Relaxed structures: P-3m1 CaMg2Sb2(0001) on Pm-3m SrTiO3(100)

5 cells of CaMg2Sb2(0001) on 6 of SrTiO3(100), with [1-100] along [010]; the film is strained by +0.7% and −3.1% in the plane and +0.9% along its normal. The learned potential PET-MAD placed the film on the substrate, for up to three pairs of terminations. DFT then relaxed up to 6 Å on each side of the interface, with the rest of the substrate held and the rest of the film rigid, and the same atoms of each slab alone.

The interface (15 Ca, 30 Mg, 90 O, 30 Sb, 30 Sr and 30 Ti atoms), relaxed in r2SCAN+rVV10:
225
Lattice="-7.804 0 0 -3.902 -11.7059 0 0 0 53.76" pbc="T T F"
O -9.758 -9.758 6.867
O -5.856 -9.758 6.867
O -5.856 -5.856 6.867
O -1.954 -5.856 6.867
O -5.856 -1.954 6.867
O -1.954 -1.954 6.867
Sr -11.702 -11.704 7.075
Sr -7.8 -11.704 7.075
Sr -7.8 -7.802 7.075
Sr -3.898 -7.802 7.075
Sr -7.8 -3.9 7.075
Sr -3.898 -3.9 7.075
Ti -9.754 -9.754 8.767
O -7.805 -9.757 8.813
Ti -5.852 -9.754 8.767
O -3.903 -9.757 8.813
O -9.756 -7.806 8.812
O -5.854 -7.806 8.812
O -7.805 -5.855 8.813
Ti -5.852 -5.852 8.767
O -3.903 -5.855 8.813
Ti -1.95 -5.852 8.767
O -5.854 -3.904 8.812
O -1.952 -3.904 8.812
O -7.805 -1.953 8.813
O -3.903 -1.953 8.813
Ti -5.852 -1.95 8.767
Ti -1.95 -1.95 8.767
O -5.854 -0.002 8.812
O -1.952 -0.002 8.812
O -9.756 -9.757 10.778
O -5.854 -9.757 10.778
Sr -7.802 -7.803 10.821
Sr -3.9 -7.803 10.821
O -5.854 -5.855 10.778
O -1.952 -5.855 10.778
Sr -7.802 -3.901 10.821
Sr -3.9 -3.901 10.821
O -5.854 -1.953 10.778
O -1.952 -1.953 10.778
Sr -7.802 0.001 10.821
Sr -3.9 0.001 10.821
Ti -9.755 -9.755 12.713
O -7.804 -9.755 12.713
Ti -5.853 -9.755 12.713
O -3.902 -9.755 12.713
O -9.755 -7.804 12.713
O -5.853 -7.804 12.713
O -7.804 -5.853 12.713
Ti -5.853 -5.853 12.713
O -3.902 -5.853 12.713
Ti -1.951 -5.853 12.713
O -5.853 -3.902 12.713
O -1.951 -3.902 12.713
O -7.804 -1.951 12.713
Ti -5.853 -1.951 12.713
O -3.902 -1.951 12.713
Ti -1.951 -1.951 12.713
O -5.853 0 12.713
O -1.951 0 12.713
O -9.755 -9.755 14.665
O -5.853 -9.755 14.665
Sr -7.804 -7.804 14.665
Sr -3.902 -7.804 14.665
O -5.853 -5.853 14.665
O -1.951 -5.853 14.665
Sr -7.804 -3.902 14.665
Sr -3.902 -3.902 14.665
O -5.853 -1.951 14.665
O -1.951 -1.951 14.665
Sr -3.902 0 14.665
Sr 0 0 14.665
Ti -9.755 -9.755 16.616
O -7.804 -9.755 16.616
Ti -5.853 -9.755 16.616
O -3.902 -9.755 16.616
O -9.755 -7.804 16.616
O -5.853 -7.804 16.616
O -7.804 -5.853 16.616
Ti -5.853 -5.853 16.616
O -3.902 -5.853 16.616
Ti -1.951 -5.853 16.616
O -5.853 -3.902 16.616
O -1.951 -3.902 16.616
O -7.804 -1.951 16.616
Ti -5.853 -1.951 16.616
O -3.902 -1.951 16.616
Ti -1.951 -1.951 16.616
O -5.853 0 16.616
O -1.951 0 16.616
O -9.755 -9.755 18.566
O -5.853 -9.755 18.566
Sr -7.804 -7.804 18.566
Sr -3.902 -7.804 18.566
O -5.853 -5.853 18.566
O -1.951 -5.853 18.566
Sr -7.804 -3.902 18.566
Sr -3.902 -3.902 18.566
O -5.853 -1.951 18.566
O -1.951 -1.951 18.566
Sr -3.902 0 18.566
Sr 0 0 18.566
O -9.83 -11.699 20.453
O -5.785 -11.699 20.544
Ti -9.742 -9.789 20.501
O -7.814 -9.824 20.527
Ti -5.839 -9.744 20.507
O -3.915 -9.685 20.518
O -9.689 -7.805 20.539
O -5.928 -7.804 20.457
Ti -9.744 -5.883 20.511
Ti -5.851 -5.873 20.482
O -3.901 -5.915 20.535
O -7.807 -5.781 20.506
O -2.014 -3.897 20.535
O -7.808 -2.021 20.51
Ti -5.851 -1.957 20.484
O -3.898 -1.886 20.535
Ti -1.936 -1.946 20.509
O -5.789 -3.897 20.563
Sr -3.865 -7.859 22.415
O -5.889 -5.982 22.441
Sr -7.891 -3.943 22.406
Sr -3.829 -3.918 22.402
O -5.885 -1.78 22.434
Sr -3.856 0.001 22.412
O -9.81 -9.81 22.48
O -5.893 -9.659 22.494
Sr -7.807 -7.842 22.493
O -9.718 -5.861 22.525
O -1.912 -1.914 22.533
Sr -7.802 0.001 22.497
O -6.039 -3.884 23.959
Ti -5.738 -5.829 24.274
Ti -5.781 -2.108 24.253
Ti -9.674 -9.882 24.406
Ti -5.807 -9.767 24.432
O -7.866 -9.56 24.437
O -5.452 -0.055 24.425
O -6.192 -11.616 24.485
O -3.958 -9.898 24.454
O -10.094 -7.829 24.458
O -5.428 -7.661 24.464
Ti -9.684 -5.958 24.495
O -3.915 -5.44 24.461
O -1.794 -3.87 24.522
O -3.932 -2.295 24.476
Ti -1.847 -2.008 24.489
O -7.78 -6.111 24.584
O -7.763 -1.673 24.583
Mg -7.756 -11.496 25.835
Mg -3.813 -8.155 25.836
Mg -3.562 -3.905 25.854
Mg -7.523 -6.429 26.589
Mg -7.51 -1.309 26.573
Sb -6.115 -3.891 27.206
Sb -10.072 -10.643 27.339
Sb -6.196 -8.848 27.302
Sb -2.33 -6.122 27.371
Sb -2.309 -1.68 27.375
Ca -4.887 -6.252 29.142
Ca -4.885 -1.529 29.145
Ca -4.878 -10.911 29.199
Ca -8.78 -8.565 29.206
Ca -8.756 -3.894 29.169
Sb -7.483 -6.229 31.03
Sb -3.591 -3.887 31.043
Sb -7.485 -1.546 31.03
Sb -7.493 -10.917 31.054
Sb -3.593 -8.561 31.056
Mg -10.129 -10.91 31.986
Mg -6.227 -8.569 31.986
Mg -2.325 -6.228 31.986
Mg -6.227 -3.887 31.986
Mg -2.325 -1.545 31.986
Mg -7.469 -10.911 33.952
Mg -3.567 -8.57 33.952
Mg -7.469 -6.229 33.952
Mg -3.567 -3.888 33.952
Mg -7.469 -1.546 33.952
Sb -10.105 -10.911 34.899
Sb -6.203 -8.57 34.899
Sb -2.301 -6.229 34.899
Sb -6.203 -3.888 34.899
Sb -2.301 -1.546 34.899
Ca -4.897 -10.911 36.771
Ca -8.799 -8.57 36.771
Ca -4.897 -6.229 36.771
Ca -8.799 -3.888 36.771
Ca -4.897 -1.546 36.771
Sb -7.492 -10.91 38.643
Sb -3.59 -8.569 38.643
Sb -7.492 -6.228 38.643
Sb -3.59 -3.886 38.643
Sb -7.492 -1.545 38.643
Mg -10.129 -10.91 39.589
Mg -6.227 -8.569 39.589
Mg -2.325 -6.228 39.589
Mg -6.227 -3.887 39.589
Mg -2.325 -1.545 39.589
Mg -7.469 -10.911 41.555
Mg -3.567 -8.57 41.555
Mg -7.469 -6.229 41.555
Mg -3.567 -3.888 41.555
Mg -7.469 -1.546 41.555
Sb -10.105 -10.911 42.502
Sb -6.203 -8.57 42.502
Sb -2.301 -6.229 42.502
Sb -6.203 -3.888 42.502
Sb -2.301 -1.546 42.502
Ca -4.907 -10.912 44.349
Ca -8.809 -8.571 44.349
Ca -4.907 -6.23 44.349
Ca -8.809 -3.889 44.349
Ca -4.908 -1.547 44.349
Sb -7.499 -10.912 46.316
Sb -3.597 -8.571 46.316
Sb -7.499 -6.23 46.316
Sb -3.597 -3.889 46.316
Sb -7.499 -1.548 46.316
Mg -10.14 -10.91 46.953
Mg -6.238 -8.569 46.953
Mg -2.336 -6.228 46.953
Mg -6.238 -3.887 46.953
Mg -2.336 -1.545 46.953

The strained slab of P-3m1 CaMg2Sb2(0001) alone (15 Ca, 30 Mg and 30 Sb atoms), relaxed in r2SCAN+rVV10:
75
Lattice="-7.804 0 0 -3.902 -11.7059 0 0 0 33.6" pbc="T T F"
Mg -7.487 -10.908 6.621
Mg -3.586 -8.567 6.621
Mg -7.487 -6.226 6.621
Mg -3.585 -3.884 6.622
Mg -7.487 -1.544 6.616
Sb -10.125 -10.911 7.259
Sb -6.222 -8.57 7.263
Sb -2.321 -6.229 7.262
Sb -6.223 -3.886 7.259
Sb -2.32 -1.544 7.264
Ca -4.902 -10.915 9.226
Ca -8.804 -8.571 9.227
Ca -4.902 -6.234 9.227
Ca -8.804 -3.89 9.226
Ca -4.904 -1.549 9.226
Sb -7.513 -10.914 11.075
Sb -3.61 -8.573 11.075
Sb -7.512 -6.232 11.075
Sb -3.611 -3.891 11.073
Sb -7.513 -1.549 11.075
Mg -10.151 -10.914 12.017
Mg -6.249 -8.573 12.017
Mg -2.347 -6.232 12.017
Mg -6.249 -3.891 12.017
Mg -2.347 -1.55 12.017
Mg -7.491 -10.915 13.983
Mg -3.589 -8.574 13.983
Mg -7.491 -6.233 13.983
Mg -3.589 -3.892 13.983
Mg -7.491 -1.551 13.983
Sb -10.127 -10.915 14.93
Sb -6.225 -8.574 14.93
Sb -2.324 -6.233 14.93
Sb -6.225 -3.892 14.93
Sb -2.324 -1.551 14.93
Ca -4.919 -10.916 16.802
Ca -8.821 -8.574 16.802
Ca -4.919 -6.233 16.802
Ca -8.821 -3.892 16.802
Ca -4.919 -1.551 16.802
Sb -7.515 -10.914 18.674
Sb -3.613 -8.573 18.674
Sb -7.515 -6.232 18.674
Sb -3.613 -3.891 18.674
Sb -7.515 -1.55 18.674
Mg -10.151 -10.914 19.62
Mg -6.249 -8.573 19.62
Mg -2.347 -6.232 19.62
Mg -6.249 -3.891 19.62
Mg -2.347 -1.55 19.62
Mg -7.491 -10.915 21.587
Mg -3.589 -8.574 21.587
Mg -7.491 -6.233 21.587
Mg -3.589 -3.892 21.587
Mg -7.491 -1.551 21.587
Sb -10.127 -10.915 22.534
Sb -6.225 -8.574 22.534
Sb -2.324 -6.233 22.534
Sb -6.225 -3.892 22.534
Sb -2.324 -1.551 22.534
Ca -4.93 -10.916 24.38
Ca -8.832 -8.575 24.38
Ca -4.93 -6.234 24.38
Ca -8.832 -3.893 24.38
Ca -4.93 -1.552 24.38
Sb -7.521 -10.917 26.348
Sb -3.619 -8.575 26.348
Sb -7.521 -6.234 26.348
Sb -3.62 -3.893 26.348
Sb -7.521 -1.552 26.348
Mg -10.162 -10.915 26.984
Mg -6.26 -8.573 26.984
Mg -2.358 -6.232 26.984
Mg -6.26 -3.891 26.984
Mg -2.358 -1.55 26.984

The interface (15 Ca, 30 Mg, 90 O, 30 Sb, 30 Sr and 30 Ti atoms), relaxed in r2SCAN+rVV10:
225
Lattice="-7.804 0 0 -3.902 -11.7059 0 0 0 53.76" pbc="T T F"
O -9.717 -11.671 6.747
O -5.815 -11.671 6.747
O -9.717 -7.769 6.747
O -5.815 -7.769 6.747
O -5.815 -3.867 6.747
O -1.913 -3.867 6.747
Ti -9.816 -9.802 6.84
Ti -5.914 -9.802 6.84
O -7.758 -9.726 6.753
O -3.856 -9.726 6.753
Ti -5.914 -5.899 6.84
Ti -2.012 -5.899 6.84
O -7.758 -5.824 6.753
O -3.856 -5.824 6.753
Ti -5.914 -1.998 6.84
Ti -2.012 -1.998 6.84
O -7.758 -1.922 6.753
O -3.856 -1.922 6.753
Sr -7.839 -7.82 8.581
Sr -3.937 -7.82 8.581
Sr -7.839 -3.918 8.581
Sr -3.937 -3.918 8.581
Sr -3.937 -0.016 8.581
Sr -0.035 -0.016 8.581
O -9.736 -9.749 8.681
O -5.834 -9.749 8.681
O -9.736 -5.847 8.681
O -5.834 -5.847 8.681
O -5.834 -1.945 8.681
O -1.932 -1.945 8.681
Ti -9.798 -9.758 10.649
O -7.782 -9.754 10.631
Ti -5.896 -9.758 10.649
O -3.88 -9.754 10.631
O -9.727 -7.803 10.632
O -5.825 -7.803 10.632
O -7.782 -5.852 10.631
Ti -5.896 -5.856 10.649
O -3.88 -5.852 10.631
Ti -1.994 -5.856 10.649
O -5.825 -3.901 10.632
O -1.923 -3.901 10.632
O -7.782 -1.95 10.631
Ti -5.896 -1.954 10.649
O -3.88 -1.95 10.631
Ti -1.994 -1.954 10.649
O -5.825 0.001 10.632
O -1.923 0.001 10.632
O -9.755 -9.755 12.571
O -5.853 -9.755 12.571
Sr -7.804 -7.804 12.571
Sr -3.902 -7.804 12.571
O -5.853 -5.853 12.571
O -1.951 -5.853 12.571
Sr -7.804 -3.902 12.571
Sr -3.902 -3.902 12.571
O -5.853 -1.951 12.571
O -1.951 -1.951 12.571
Sr -3.902 0 12.571
Sr 0 0 12.571
Ti -9.755 -9.755 14.522
O -7.804 -9.755 14.522
Ti -5.853 -9.755 14.522
O -3.902 -9.755 14.522
O -9.755 -7.804 14.522
O -5.853 -7.804 14.522
O -7.804 -5.853 14.522
Ti -5.853 -5.853 14.522
O -3.902 -5.853 14.522
Ti -1.951 -5.853 14.522
O -5.853 -3.902 14.522
O -1.951 -3.902 14.522
O -7.804 -1.951 14.522
Ti -5.853 -1.951 14.522
O -3.902 -1.951 14.522
Ti -1.951 -1.951 14.522
O -5.853 0 14.522
O -1.951 0 14.522
O -9.755 -9.755 16.473
O -5.853 -9.755 16.473
Sr -7.804 -7.804 16.473
Sr -3.902 -7.804 16.473
O -5.853 -5.853 16.473
O -1.951 -5.853 16.473
Sr -7.804 -3.902 16.473
Sr -3.902 -3.902 16.473
O -5.853 -1.951 16.473
O -1.951 -1.951 16.473
Sr -3.902 0 16.473
Sr 0 0 16.473
Ti -9.755 -9.755 18.424
O -7.804 -9.755 18.424
Ti -5.853 -9.755 18.424
O -3.902 -9.755 18.424
O -9.755 -7.804 18.424
O -5.853 -7.804 18.424
O -7.804 -5.853 18.424
Ti -5.853 -5.853 18.424
O -3.902 -5.853 18.424
Ti -1.951 -5.853 18.424
O -5.853 -3.902 18.424
O -1.951 -3.902 18.424
O -7.804 -1.951 18.424
Ti -5.853 -1.951 18.424
O -3.902 -1.951 18.424
Ti -1.951 -1.951 18.424
O -5.853 0 18.424
O -1.951 0 18.424
Sr -7.788 -11.704 20.325
Sr -3.906 -11.703 20.346
O -5.822 -9.775 20.32
Sr -7.788 -7.816 20.328
Sr -3.9 -7.814 20.331
Sr -7.797 -3.902 20.346
Sr -3.901 -3.904 20.341
O -9.799 -9.758 20.379
O -9.743 -5.852 20.389
O -5.843 -5.835 20.377
O -5.896 -1.962 20.396
O -1.929 -1.97 20.372
O -7.823 -9.771 22.189
O -5.832 -7.817 22.219
Ti -9.727 -9.764 22.331
Ti -5.832 -9.766 22.332
O -7.786 -5.871 22.34
Ti -5.837 -5.901 22.343
O -3.884 -5.867 22.34
O -1.935 -3.892 22.322
O -3.918 -1.956 22.264
Ti -1.955 -1.933 22.336
O -1.93 -0.021 22.255
O -3.877 -9.768 22.375
O -9.746 -7.797 22.368
Ti -9.727 -5.85 22.358
O -5.857 -3.939 22.37
O -7.812 -1.954 22.421
Ti -5.85 -1.943 22.374
O -5.874 -0.01 22.387
Sr -3.912 -3.962 24.025
Sr -7.796 -11.636 24.062
O -5.985 -9.785 24.131
Sr -7.757 -7.859 24.075
Sr -3.849 -7.887 24.108
Sr -7.766 -3.884 24.092
Sr -3.957 -11.616 24.262
O -9.618 -9.732 24.333
O -5.821 -6.08 24.336
O -9.71 -5.723 24.339
O -5.785 -2.04 24.34
O -2.112 -1.873 24.307
Mg -2.385 -1.88 26.237
Mg -5.717 -6.505 26.33
Mg -9.601 -5.439 26.335
Mg -5.69 -2.199 26.334
Mg -9.535 -9.644 26.369
Sb -4.344 -9.36 27.166
Sb -8.091 -7.397 27.425
Sb -4.186 -4.493 27.353
Sb -8.089 -2.923 27.427
Sb -4.197 -0.152 27.411
Ca -6.943 -0.164 29.116
Ca -6.75 -9.615 29.221
Ca -2.957 -7.311 29.211
Ca -6.822 -4.994 29.358
Ca -2.914 -2.552 29.456
Sb -9.435 -9.628 31.117
Sb -5.524 -7.285 31.147
Sb -5.558 -2.585 31.143
Sb -1.619 -0.242 31.147
Sb -9.444 -4.951 31.151
Mg -4.273 -9.62 32.088
Mg -8.175 -7.279 32.088
Mg -4.273 -4.938 32.088
Mg -8.175 -2.597 32.088
Mg -4.273 -0.255 32.088
Mg -9.417 -9.621 34.054
Mg -5.515 -7.28 34.054
Mg -9.417 -4.939 34.054
Mg -5.515 -2.598 34.054
Mg -1.613 -0.256 34.054
Sb -4.25 -9.621 35.001
Sb -8.152 -7.28 35.001
Sb -4.25 -4.939 35.001
Sb -8.152 -2.598 35.001
Sb -4.25 -0.256 35.001
Ca -6.845 -9.621 36.873
Ca -2.943 -7.28 36.873
Ca -6.845 -4.939 36.873
Ca -2.943 -2.598 36.873
Ca -6.845 -0.257 36.873
Sb -9.441 -9.62 38.745
Sb -5.539 -7.279 38.745
Sb -9.441 -4.938 38.745
Sb -5.539 -2.596 38.745
Sb -1.637 -0.255 38.745
Mg -4.273 -9.62 39.691
Mg -8.175 -7.279 39.691
Mg -4.273 -4.938 39.691
Mg -8.175 -2.597 39.691
Mg -4.273 -0.255 39.691
Mg -9.417 -9.621 41.658
Mg -5.515 -7.28 41.658
Mg -9.417 -4.939 41.658
Mg -5.515 -2.598 41.658
Mg -1.613 -0.256 41.658
Sb -4.25 -9.621 42.605
Sb -8.152 -7.28 42.605
Sb -4.25 -4.939 42.605
Sb -8.152 -2.598 42.605
Sb -4.25 -0.256 42.605
Ca -6.856 -9.622 44.451
Ca -2.954 -7.281 44.451
Ca -6.856 -4.94 44.451
Ca -2.954 -2.599 44.451
Ca -6.856 -0.257 44.451
Sb -9.448 -9.622 46.419
Sb -5.546 -7.281 46.419
Sb -9.448 -4.94 46.419
Sb -5.546 -2.599 46.419
Sb -1.644 -0.258 46.419
Mg -4.284 -9.62 47.055
Mg -8.186 -7.279 47.055
Mg -4.284 -4.938 47.055
Mg -8.186 -2.597 47.055
Mg -4.284 -0.256 47.055
